Relaxed structures from a DFT study of CHCHCHC adsorbed on Ru(10-11)

They can include metastable forms and reference structures, such as a clean host or a free molecule. Learned potentials proposed many of the starting structures, and made any amorphous part.

A slab (C4H3Ru56), relaxed in rev-vdW-DF2 with the first 28 atoms held:
63
Lattice="9.7555 0 0 -4.8777 9.4871 0 0 0 22.5" pbc="T T F"
Ru 3.493 0 6
Ru 8.371 1.355 6
Ru 3.493 2.711 6
Ru -1.385 4.066 6
Ru 3.493 5.421 6
Ru -1.385 6.777 6
Ru 3.493 8.132 6
Ru 0.866 0 6.343
Ru 5.743 1.355 6.343
Ru 0.866 2.711 6.343
Ru 5.744 4.066 6.343
Ru 0.866 5.421 6.343
Ru 5.744 6.777 6.343
Ru 0.866 8.132 6.343
Ru 7.241 0 8.058
Ru 2.363 1.355 8.058
Ru 7.241 2.711 8.058
Ru 2.363 4.066 8.058
Ru -2.515 5.421 8.058
Ru 2.363 6.777 8.058
Ru -2.515 8.132 8.058
Ru 4.614 0 8.401
Ru -0.264 1.355 8.401
Ru 4.614 2.711 8.401
Ru -0.264 4.066 8.401
Ru 4.614 5.421 8.401
Ru -0.264 6.777 8.401
Ru 4.614 8.132 8.401
Ru 6.089 1.364 10.149
Ru 1.234 2.711 10.136
Ru 6.086 4.079 10.134
Ru 6.094 6.777 10.142
Ru 1.234 8.155 10.135
Ru 1.206 0.002 10.157
Ru 1.239 5.419 10.152
Ru 8.347 0.015 10.5
Ru 3.464 1.362 10.494
Ru 8.352 2.719 10.49
Ru 3.47 4.051 10.471
Ru -1.398 5.43 10.453
Ru 3.467 6.787 10.482
Ru -1.407 8.13 10.48
Ru 4.984 0.043 12.134
Ru 0.141 1.345 12.147
Ru 5.009 2.733 12.144
Ru 4.976 5.422 12.143
Ru 5.022 8.117 12.148
Ru 0.119 4.047 12.184
Ru 0.14 6.821 12.156
Ru 7.211 1.378 12.42
Ru 2.364 2.678 12.437
Ru -2.542 9.471 12.423
Ru 7.212 4.068 12.456
Ru 2.38 5.398 12.543
Ru -2.512 6.776 12.483
Ru 2.364 8.188 12.463
C -1.067 5.386 13.295
C 1.327 6.768 13.831
C -0.141 4.822 14.26
H 1.856 7.587 14.414
C 1.111 5.526 14.511
H -0.438 4.027 14.952
H 1.703 5.246 15.391

A slab (C4H3Ru56), relaxed in rev-vdW-DF2 with the first 28 atoms held:
63
Lattice="9.7555 0 0 -4.8777 9.4871 0 0 0 22.5" pbc="T T F"
Ru 3.493 0 6
Ru 8.371 1.355 6
Ru 3.493 2.711 6
Ru -1.385 4.066 6
Ru 3.493 5.421 6
Ru -1.385 6.777 6
Ru 3.493 8.132 6
Ru 0.866 0 6.343
Ru 5.743 1.355 6.343
Ru 0.866 2.711 6.343
Ru 5.744 4.066 6.343
Ru 0.866 5.421 6.343
Ru 5.744 6.777 6.343
Ru 0.866 8.132 6.343
Ru 7.241 0 8.058
Ru 2.363 1.355 8.058
Ru 7.241 2.711 8.058
Ru 2.363 4.066 8.058
Ru -2.515 5.421 8.058
Ru 2.363 6.777 8.058
Ru -2.515 8.132 8.058
Ru 4.614 0 8.401
Ru -0.264 1.355 8.401
Ru 4.614 2.711 8.401
Ru -0.264 4.066 8.401
Ru 4.614 5.421 8.401
Ru -0.264 6.777 8.401
Ru 4.614 8.132 8.401
Ru 1.239 0.009 10.147
Ru 6.096 1.362 10.104
Ru 1.223 2.713 10.146
Ru 6.101 6.779 10.136
Ru 1.21 8.14 10.14
Ru 6.103 4.064 10.156
Ru 1.213 5.431 10.165
Ru 8.352 0.01 10.468
Ru 3.468 1.37 10.467
Ru 8.356 2.711 10.488
Ru 3.469 4.085 10.481
Ru -1.417 5.415 10.503
Ru 3.467 6.796 10.497
Ru -1.409 8.13 10.483
Ru 5.011 0.008 12.124
Ru 4.979 2.712 12.116
Ru 0.159 4.096 12.15
Ru 5.012 5.417 12.133
Ru 0.141 6.797 12.15
Ru 5.007 8.14 12.177
Ru 0.145 1.355 12.262
Ru 2.406 0.007 12.432
Ru 2.385 2.736 12.431
Ru 2.35 5.432 12.433
Ru -2.551 6.793 12.421
Ru 7.178 1.321 12.486
Ru 7.257 4.119 12.508
Ru 2.371 8.123 12.513
C 8.619 0.001 13.358
C 7.906 2.676 13.851
C -0.34 0.747 14.31
C -0.545 2.17 14.304
H 7.239 3.069 14.659
H 0.428 0.292 14.945
H 0.105 2.788 14.938

A slab (C4H3Ru56), relaxed in rev-vdW-DF2 with the first 28 atoms held:
63
Lattice="9.7555 0 0 -4.8777 9.4871 0 0 0 22.5" pbc="T T F"
Ru 3.493 0 6
Ru 8.371 1.355 6
Ru 3.493 2.711 6
Ru -1.385 4.066 6
Ru 3.493 5.421 6
Ru -1.385 6.777 6
Ru 3.493 8.132 6
Ru 0.866 0 6.343
Ru 5.743 1.355 6.343
Ru 0.866 2.711 6.343
Ru 5.744 4.066 6.343
Ru 0.866 5.421 6.343
Ru 5.744 6.777 6.343
Ru 0.866 8.132 6.343
Ru 7.241 0 8.058
Ru 2.363 1.355 8.058
Ru 7.241 2.711 8.058
Ru 2.363 4.066 8.058
Ru -2.515 5.421 8.058
Ru 2.363 6.777 8.058
Ru -2.515 8.132 8.058
Ru 4.614 0 8.401
Ru -0.264 1.355 8.401
Ru 4.614 2.711 8.401
Ru -0.264 4.066 8.401
Ru 4.614 5.421 8.401
Ru -0.264 6.777 8.401
Ru 4.614 8.132 8.401
Ru 1.223 0.01 10.148
Ru 6.102 1.362 10.135
Ru 1.238 5.431 10.126
Ru 1.219 2.716 10.156
Ru 6.103 4.076 10.156
Ru 6.113 6.779 10.155
Ru 1.231 8.133 10.158
Ru 8.367 0.013 10.476
Ru 3.479 1.361 10.492
Ru 8.35 2.727 10.489
Ru 3.47 4.063 10.487
Ru -1.376 5.411 10.46
Ru 3.495 6.787 10.48
Ru -1.413 8.133 10.464
Ru 5.018 2.716 12.139
Ru 0.124 4.078 12.141
Ru 4.978 5.392 12.139
Ru 0.115 1.39 12.151
Ru 0.116 6.805 12.211
Ru 5.015 8.132 12.183
Ru 0.148 9.475 12.163
Ru 7.218 1.358 12.419
Ru 2.335 2.747 12.423
Ru 7.217 4.072 12.429
Ru 2.327 5.446 12.418
Ru 2.381 8.149 12.423
Ru 2.384 0.078 12.531
Ru -2.539 6.741 12.521
C -1.105 8.055 13.337
C -3.703 7.688 13.974
C -1.579 8.845 14.444
H 5.28 7.18 14.579
C -2.983 8.771 14.639
H 3.938 0.018 15.038
H -3.471 9.39 15.399

A slab (C4H3Ru56), relaxed in rev-vdW-DF2 with the first 28 atoms held:
63
Lattice="9.7555 0 0 -4.8777 9.4871 0 0 0 22.5" pbc="T T F"
Ru 3.493 0 6
Ru 8.371 1.355 6
Ru 3.493 2.711 6
Ru -1.385 4.066 6
Ru 3.493 5.421 6
Ru -1.385 6.777 6
Ru 3.493 8.132 6
Ru 0.866 0 6.343
Ru 5.743 1.355 6.343
Ru 0.866 2.711 6.343
Ru 5.744 4.066 6.343
Ru 0.866 5.421 6.343
Ru 5.744 6.777 6.343
Ru 0.866 8.132 6.343
Ru 7.241 0 8.058
Ru 2.363 1.355 8.058
Ru 7.241 2.711 8.058
Ru 2.363 4.066 8.058
Ru -2.515 5.421 8.058
Ru 2.363 6.777 8.058
Ru -2.515 8.132 8.058
Ru 4.614 0 8.401
Ru -0.264 1.355 8.401
Ru 4.614 2.711 8.401
Ru -0.264 4.066 8.401
Ru 4.614 5.421 8.401
Ru -0.264 6.777 8.401
Ru 4.614 8.132 8.401
Ru 6.105 4.075 10.139
Ru 6.12 6.771 10.141
Ru 1.234 8.139 10.143
Ru 1.236 0.016 10.166
Ru 6.091 1.359 10.154
Ru 1.216 2.717 10.156
Ru 1.233 5.437 10.153
Ru 8.365 0.005 10.471
Ru 3.47 1.365 10.494
Ru -1.399 2.72 10.49
Ru 3.474 4.069 10.489
Ru -1.396 5.412 10.457
Ru 3.509 6.78 10.5
Ru -1.408 8.135 10.474
Ru 5.013 0.016 12.134
Ru 0.112 1.389 12.149
Ru 5.011 2.711 12.147
Ru 0.119 4.084 12.144
Ru 0.165 6.771 12.129
Ru 4.999 5.421 12.226
Ru 4.993 8.166 12.16
Ru 7.223 1.353 12.423
Ru 2.334 2.739 12.43
Ru 7.241 4.023 12.42
Ru 2.335 5.427 12.431
Ru 2.33 8.155 12.412
Ru 2.38 0.073 12.53
Ru -2.426 6.734 12.524
C 5.596 6.744 13.581
C -1.981 8.142 14.005
C 5.371 7.922 14.354
H -1.011 8.255 14.505
C -3.166 8.696 14.586
H 4.473 8.087 14.96
H -3.139 9.442 15.388

A slab (C4H3Ru56), relaxed in rev-vdW-DF2 with the first 28 atoms held:
63
Lattice="9.7555 0 0 -4.8777 9.4871 0 0 0 22.5" pbc="T T F"
Ru 3.493 0 6
Ru 8.371 1.355 6
Ru 3.493 2.711 6
Ru -1.385 4.066 6
Ru 3.493 5.421 6
Ru -1.385 6.777 6
Ru 3.493 8.132 6
Ru 0.866 0 6.343
Ru 5.743 1.355 6.343
Ru 0.866 2.711 6.343
Ru 5.744 4.066 6.343
Ru 0.866 5.421 6.343
Ru 5.744 6.777 6.343
Ru 0.866 8.132 6.343
Ru 7.241 0 8.058
Ru 2.363 1.355 8.058
Ru 7.241 2.711 8.058
Ru 2.363 4.066 8.058
Ru -2.515 5.421 8.058
Ru 2.363 6.777 8.058
Ru -2.515 8.132 8.058
Ru 4.614 0 8.401
Ru -0.264 1.355 8.401
Ru 4.614 2.711 8.401
Ru -0.264 4.066 8.401
Ru 4.614 5.421 8.401
Ru -0.264 6.777 8.401
Ru 4.614 8.132 8.401
Ru 6.115 1.365 10.126
Ru 1.222 5.431 10.148
Ru 6.102 6.783 10.135
Ru 1.225 0.01 10.156
Ru 1.235 2.713 10.156
Ru 6.109 4.067 10.158
Ru 1.218 8.137 10.156
Ru 3.501 1.345 10.461
Ru -1.384 2.721 10.48
Ru 3.464 4.067 10.464
Ru -1.389 5.434 10.476
Ru 3.478 6.781 10.492
Ru -1.406 8.148 10.489
Ru 3.47 9.484 10.487
Ru 5.001 0.012 12.141
Ru 0.1 1.326 12.139
Ru 5.017 8.137 12.139
Ru 4.993 2.738 12.21
Ru 0.136 4.066 12.182
Ru 5.025 5.409 12.163
Ru 0.114 6.811 12.15
Ru 2.339 0.006 12.429
Ru 7.204 1.379 12.418
Ru 7.258 4.082 12.423
Ru -2.539 6.779 12.419
Ru 2.335 8.168 12.423
Ru 2.338 2.675 12.521
Ru 2.382 5.499 12.531
C 3.772 3.99 13.337
C 1.175 3.619 13.974
C 3.295 4.78 14.444
H 0.396 3.116 14.574
C 1.892 4.703 14.639
H 3.934 5.439 15.038
H 1.402 5.321 15.4
